Relaxed structures: Hf2CN4

Films of Hf2CN4 with (11-20) faces were cut to different thicknesses. Each has the bulk's composition, and bare surfaces. Indices refer to the conventional cell of the ordered crystal (P-3m1). The in-plane lattice was held at the bulk's, and all atoms relaxed.

Hf2CN4 (P-3m1), relaxed in optB88-vdW (CP2K):
{"group": "P-3m1", "cell": {"a": 3.508, "c": 8.056}, "sites": [["C", "1a", 0, 0, 0], ["Hf", "2d", "1/3", "2/3", 0.3354], ["N", "2c", 0, 0, 0.1539], ["N", "2d", "1/3", "2/3", 0.6055]]}

The (11-20) surface of Hf2CN4 (P-3m1), 3.5 Å film, relaxed in HSE06 (our DFT code):
14
Lattice="8.0233 0 0 0 6.0982 0 0 0 14.7514" pbc="T T F"
N 3.277 1.096 6.371
N 4.746 5.002 6.371
N 6.87 2.626 6.602
C 0 3.049 6.573
N 1.154 3.472 6.602
Hf 5.304 0.939 6.775
Hf 2.719 5.159 6.775
Hf 2.719 2.11 7.977
Hf 5.304 3.988 7.977
N 1.154 0.423 8.15
N 6.87 5.675 8.15
C 0 0 8.179
N 4.746 1.953 8.381
N 3.277 4.145 8.381

The (11-20) surface of Hf2CN4 (P-3m1), 3.5 Å film, relaxed in PBEsol (our DFT code):
14
Lattice="7.9959 0 0 0 6.0669 0 0 0 14.7514" pbc="T T F"
N 3.269 1.096 6.361
N 4.727 4.971 6.361
N 6.831 2.61 6.617
C 0 3.033 6.587
N 1.165 3.456 6.617
Hf 5.29 0.937 6.778
Hf 2.706 5.13 6.778
Hf 2.706 2.097 7.973
Hf 5.29 3.97 7.973
N 1.165 0.423 8.134
N 6.831 5.644 8.134
C 0 0 8.165
N 4.727 1.937 8.391
N 3.269 4.13 8.391

The (11-20) surface of Hf2CN4 (P-3m1), 3.5 Å film, relaxed in r2SCAN (our DFT code):
14
Lattice="8.0399 0 0 0 6.088 0 0 0 14.7514" pbc="T T F"
N 3.287 1.101 6.365
N 4.752 4.987 6.365
N 6.882 2.619 6.613
C 0 3.044 6.583
N 1.158 3.469 6.613
Hf 5.317 0.939 6.776
Hf 2.723 5.149 6.776
Hf 2.723 2.105 7.976
Hf 5.317 3.983 7.976
N 1.158 0.425 8.138
N 6.882 5.663 8.138
C 0 0 8.168
N 4.752 1.943 8.386
N 3.287 4.145 8.386

The (11-20) surface of Hf2CN4 (P-3m1), 3.5 Å film, relaxed in optB88-vdW (CP2K):
14
Lattice="8.0603 0 0 0 6.0752 0 0 0 14.7514" pbc="T T F"
N 3.293 1.098 6.37
N 4.767 4.978 6.37
N 6.885 2.617 6.605
C 0 3.038 6.57
N 1.175 3.458 6.605
Hf 5.325 0.94 6.763
Hf 2.735 5.135 6.763
Hf 2.735 2.098 7.989
Hf 5.325 3.977 7.989
N 1.175 0.421 8.146
N 6.885 5.655 8.146
C 0 0 8.182
N 4.767 1.94 8.381
N 3.293 4.135 8.381

The (11-20) surface of Hf2CN4 (P-3m1), 5.3 Å film, relaxed in HSE06 (our DFT code):
21
Lattice="8.0233 0 0 0 6.0982 0 0 0 16.5029" pbc="T T F"
C 0 3.049 6.046
N 7.022 2.329 6.067
N 1.001 3.769 6.067
N 3.22 1.051 6.47
N 4.803 5.048 6.47
Hf 5.311 0.957 6.551
Hf 2.713 5.141 6.551
C 0 0 8.251
N 1.214 0.159 8.251
Hf 2.77 1.966 8.251
N 4.96 2.034 8.251
N 3.063 4.064 8.251
Hf 5.253 4.132 8.251
N 6.809 5.939 8.251
Hf 5.311 0.957 9.952
N 3.22 1.051 10.032
N 4.803 5.048 10.032
Hf 2.713 5.141 9.952
N 7.022 2.329 10.436
N 1.001 3.769 10.436
C 0 3.049 10.457

The (11-20) surface of Hf2CN4 (P-3m1), 5.3 Å film, relaxed in PBEsol (our DFT code):
21
Lattice="7.9959 0 0 0 6.0669 0 0 0 16.5029" pbc="T T F"
N 6.982 2.317 6.097
C 0 3.033 6.076
N 1.014 3.75 6.097
N 3.206 1.054 6.469
N 4.79 5.013 6.469
Hf 5.292 0.952 6.56
Hf 2.704 5.115 6.56
C 0 0 8.251
N 1.226 0.154 8.251
Hf 2.756 1.959 8.251
N 4.937 2.023 8.251
N 3.059 4.044 8.251
Hf 5.24 4.108 8.251
N 6.77 5.913 8.251
Hf 5.292 0.952 9.943
Hf 2.704 5.115 9.943
N 3.206 1.054 10.034
N 4.79 5.013 10.034
N 6.982 2.317 10.406
C 0 3.033 10.427
N 1.014 3.75 10.406

The (11-20) surface of Hf2CN4 (P-3m1), 5.3 Å film, relaxed in r2SCAN (our DFT code):
21
Lattice="8.0399 0 0 0 6.088 0 0 0 16.5029" pbc="T T F"
N 7.029 2.331 6.097
C 0 3.044 6.078
N 1.011 3.757 6.097
N 3.225 1.054 6.469
N 4.815 5.034 6.469
Hf 5.319 0.956 6.553
Hf 2.721 5.132 6.553
C 0 0 8.251
N 1.217 0.168 8.251
Hf 2.766 1.97 8.251
N 4.964 2.025 8.251
N 3.076 4.063 8.251
Hf 5.274 4.118 8.251
N 6.823 5.92 8.251
Hf 5.319 0.956 9.95
N 3.225 1.054 10.034
N 4.815 5.034 10.034
Hf 2.721 5.132 9.95
N 7.029 2.331 10.406
C 0 3.044 10.425
N 1.011 3.757 10.406

The (11-20) surface of Hf2CN4 (P-3m1), 5.3 Å film, relaxed in optB88-vdW (CP2K):
21
Lattice="8.0603 0 0 0 6.0752 0 0 0 16.5029" pbc="T T F"
N 7.026 2.331 6.114
C 0 3.038 6.09
N 1.034 3.744 6.114
Hf 5.324 0.955 6.549
N 3.233 1.055 6.468
N 4.828 5.02 6.468
Hf 2.736 5.121 6.549
C 0 0 8.251
N 1.231 0.171 8.251
Hf 2.766 1.969 8.251
N 4.968 2.018 8.251
N 3.092 4.057 8.251
Hf 5.295 4.107 8.251
N 6.829 5.904 8.251
Hf 5.324 0.955 9.954
N 3.233 1.055 10.035
N 4.828 5.02 10.035
Hf 2.736 5.121 9.954
N 7.026 2.331 10.389
C 0 3.038 10.413
N 1.034 3.744 10.389

The (11-20) surface of Hf2CN4 (P-3m1), 7.0 Å film, relaxed in HSE06 (our DFT code):
28
Lattice="8.0233 0 0 0 6.0982 0 0 0 18.2543" pbc="T T F"
N 6.953 2.443 6.22
C 0 3.049 6.195
N 1.07 3.655 6.22
N 3.24 1.065 6.426
N 4.783 5.033 6.426
Hf 5.309 0.953 6.599
Hf 2.715 5.145 6.599
C 0 0 8.096
N 1.209 0.175 8.105
Hf 2.727 2.012 8.143
Hf 5.296 4.086 8.143
N 6.814 5.923 8.105
N 4.899 2.018 8.288
N 3.125 4.08 8.288
N 3.125 1.031 9.966
N 4.899 5.067 9.966
Hf 5.296 1.037 10.111
N 6.814 2.874 10.149
N 1.209 3.224 10.149
Hf 2.727 5.062 10.111
C 0 3.049 10.158
Hf 2.715 2.096 11.655
Hf 5.309 4.002 11.655
N 4.783 1.984 11.829
N 3.24 4.114 11.829
N 1.07 0.606 12.034
N 6.953 5.492 12.034
C 0 0 12.059

The (11-20) surface of Hf2CN4 (P-3m1), 7.0 Å film, relaxed in PBEsol (our DFT code):
28
Lattice="7.9959 0 0 0 6.0669 0 0 0 18.2543" pbc="T T F"
N 6.897 2.459 6.297
C 0 3.033 6.272
N 1.098 3.607 6.297
N 3.222 1.065 6.431
N 4.774 5.002 6.431
Hf 5.283 0.953 6.622
Hf 2.713 5.114 6.622
C 0 0 8.127
N 1.222 0.163 8.137
Hf 2.703 2.014 8.146
Hf 5.293 4.053 8.146
N 6.774 5.903 8.137
N 4.869 2.002 8.302
N 3.127 4.065 8.302
N 3.127 1.031 9.952
N 4.869 5.035 9.952
Hf 5.293 1.02 10.108
N 6.774 2.87 10.117
C 0 3.033 10.127
N 1.222 3.197 10.117
Hf 2.703 5.047 10.108
Hf 2.713 2.08 11.633
Hf 5.283 3.986 11.633
N 4.774 1.969 11.823
N 3.222 4.098 11.823
C 0 0 11.982
N 1.098 0.574 11.957
N 6.897 5.493 11.957

The (11-20) surface of Hf2CN4 (P-3m1), 7.0 Å film, relaxed in r2SCAN (our DFT code):
28
Lattice="8.0399 0 0 0 6.088 0 0 0 18.2543" pbc="T T F"
N 6.949 2.468 6.283
C 0 3.044 6.259
N 1.091 3.62 6.283
N 3.243 1.066 6.428
N 4.797 5.022 6.428
Hf 5.312 0.955 6.61
Hf 2.728 5.133 6.61
C 0 0 8.121
N 1.214 0.174 8.129
Hf 2.719 2.021 8.143
Hf 5.321 4.067 8.143
N 6.826 5.914 8.129
N 4.899 2.008 8.295
N 3.141 4.08 8.295
N 3.141 1.036 9.959
N 4.899 5.052 9.959
Hf 5.321 1.023 10.112
N 6.826 2.87 10.125
C 0 3.044 10.134
N 1.214 3.218 10.125
Hf 2.719 5.065 10.112
Hf 2.728 2.089 11.644
Hf 5.312 3.999 11.644
N 4.797 1.978 11.827
N 3.243 4.11 11.827
C 0 0 11.996
N 1.091 0.576 11.971
N 6.949 5.512 11.971

The (11-20) surface of Hf2CN4 (P-3m1), 7.0 Å film, relaxed in optB88-vdW (CP2K):
28
Lattice="8.0603 0 0 0 6.0752 0 0 0 18.2543" pbc="T T F"
N 6.929 2.51 6.343
C 0 3.038 6.311
N 1.132 3.566 6.343
N 3.244 1.062 6.434
N 4.817 5.013 6.434
Hf 5.309 0.961 6.615
Hf 2.751 5.114 6.615
Hf 2.712 2.026 8.147
Hf 5.349 4.05 8.147
C 0 0 8.155
N 1.231 0.155 8.167
N 6.829 5.92 8.167
N 4.897 1.999 8.299
N 3.163 4.076 8.299
N 3.163 1.038 9.955
N 4.897 5.037 9.955
Hf 5.349 1.012 10.108
N 6.829 2.883 10.087
C 0 3.038 10.099
N 1.231 3.193 10.087
Hf 2.712 5.063 10.108
Hf 2.751 2.077 11.64
Hf 5.309 3.999 11.64
N 4.817 1.976 11.821
N 3.244 4.099 11.821
C 0 0 11.943
N 1.132 0.528 11.912
N 6.929 5.547 11.912

The (11-20) surface of Hf2CN4 (P-3m1), 8.8 Å film, relaxed in HSE06 (our DFT code):
35
Lattice="8.0233 0 0 0 6.0982 0 0 0 20.0058" pbc="T T F"
C 0 3.049 6.133
N 6.98 2.394 6.156
N 1.043 3.704 6.156
N 3.193 1.043 6.454
N 4.83 5.055 6.454
Hf 5.285 0.97 6.566
Hf 2.738 5.128 6.566
C 0 0 8.221
N 1.219 0.087 8.236
Hf 2.72 2.005 8.209
Hf 5.304 4.093 8.209
N 6.804 6.012 8.236
N 4.884 2.029 8.251
N 3.139 4.069 8.251
N 3.178 1.022 10.003
Hf 5.34 1.007 10.003
C 0 3.049 10.003
N 6.802 3.013 10.003
N 1.221 3.085 10.003
Hf 2.684 5.092 10.003
N 4.846 5.076 10.003
C 0 0 11.784
N 1.219 0.087 11.769
Hf 2.72 2.005 11.796
N 4.884 2.029 11.754
N 3.139 4.069 11.754
Hf 5.304 4.093 11.796
N 6.804 6.012 11.769
Hf 5.285 0.97 13.439
Hf 2.738 5.128 13.439
N 3.193 1.043 13.551
N 4.83 5.055 13.551
N 6.98 2.394 13.85
N 1.043 3.704 13.85
C 0 3.049 13.873

The (11-20) surface of Hf2CN4 (P-3m1), 8.8 Å film, relaxed in PBEsol (our DFT code):
35
Lattice="7.9959 0 0 0 6.0669 0 0 0 20.0058" pbc="T T F"
N 6.933 2.394 6.213
C 0 3.033 6.19
N 1.063 3.673 6.213
N 3.178 1.045 6.461
N 4.818 5.022 6.461
Hf 5.265 0.967 6.587
Hf 2.731 5.099 6.587
C 0 0 8.231
N 1.231 0.081 8.246
Hf 2.702 1.999 8.217
Hf 5.294 4.068 8.217
N 6.765 5.985 8.246
N 4.859 2.017 8.265
N 3.137 4.05 8.265
N 3.163 1.019 10.003
Hf 5.323 0.998 10.003
C 0 3.033 10.003
N 6.764 2.996 10.003
N 1.232 3.071 10.003
N 4.833 5.048 10.003
Hf 2.673 5.069 10.003
N 4.859 2.017 11.741
N 3.137 4.05 11.741
C 0 0 11.775
N 1.231 0.081 11.76
Hf 2.702 1.999 11.789
Hf 5.294 4.068 11.789
N 6.765 5.985 11.76
Hf 5.265 0.967 13.418
Hf 2.731 5.099 13.418
N 3.178 1.045 13.544
N 4.818 5.022 13.544
N 6.933 2.394 13.793
C 0 3.033 13.816
N 1.063 3.673 13.793

The (11-20) surface of Hf2CN4 (P-3m1), 8.8 Å film, relaxed in r2SCAN (our DFT code):
35
Lattice="8.0399 0 0 0 6.088 0 0 0 20.0058" pbc="T T F"
N 6.982 2.406 6.203
C 0 3.044 6.181
N 1.058 3.682 6.203
N 3.198 1.045 6.454
N 4.842 5.043 6.454
Hf 5.292 0.971 6.573
Hf 2.748 5.117 6.573
C 0 0 8.229
N 1.224 0.091 8.243
Hf 2.716 2.008 8.21
Hf 5.324 4.08 8.21
N 6.816 5.997 8.243
N 4.887 2.021 8.256
N 3.153 4.067 8.256
N 3.181 1.024 10.003
Hf 5.352 1.001 10.003
C 0 3.044 10.003
N 6.814 3.001 10.003
N 1.226 3.087 10.003
Hf 2.688 5.087 10.003
N 4.859 5.064 10.003
N 4.887 2.021 11.749
N 3.153 4.067 11.749
C 0 0 11.777
N 1.224 0.091 11.763
Hf 2.716 2.008 11.796
Hf 5.324 4.08 11.796
N 6.816 5.997 11.763
Hf 5.292 0.971 13.433
Hf 2.748 5.117 13.433
N 3.198 1.045 13.552
N 4.842 5.043 13.552
N 6.982 2.406 13.803
C 0 3.044 13.825
N 1.058 3.682 13.803

The (11-20) surface of Hf2CN4 (P-3m1), 8.8 Å film, relaxed in optB88-vdW (CP2K):
35
Lattice="8.0603 0 0 0 6.0752 0 0 0 20.0058" pbc="T T F"
C 0 3.038 6.223
N 6.967 2.431 6.251
N 1.094 3.644 6.251
N 3.203 1.042 6.457
N 4.857 5.033 6.457
Hf 5.293 0.974 6.574
Hf 2.767 5.101 6.574
C 0 0 8.24
Hf 2.714 2.008 8.211
Hf 5.347 4.067 8.211
N 1.238 0.09 8.257
N 4.889 2.014 8.261
N 3.171 4.061 8.261
N 6.822 5.986 8.257
N 3.188 1.025 10.003
Hf 5.366 0.993 10.003
C 0 3.038 10.003
N 6.82 2.996 10.003
N 1.24 3.08 10.003
Hf 2.694 5.082 10.003
N 4.873 5.05 10.003
N 1.238 0.09 11.749
N 4.889 2.014 11.744
N 3.171 4.061 11.744
N 6.822 5.986 11.749
C 0 0 11.766
Hf 2.714 2.008 11.794
Hf 5.347 4.067 11.794
Hf 5.293 0.974 13.432
Hf 2.767 5.101 13.432
N 3.203 1.042 13.549
N 4.857 5.033 13.549
N 6.967 2.431 13.755
C 0 3.038 13.783
N 1.094 3.644 13.755
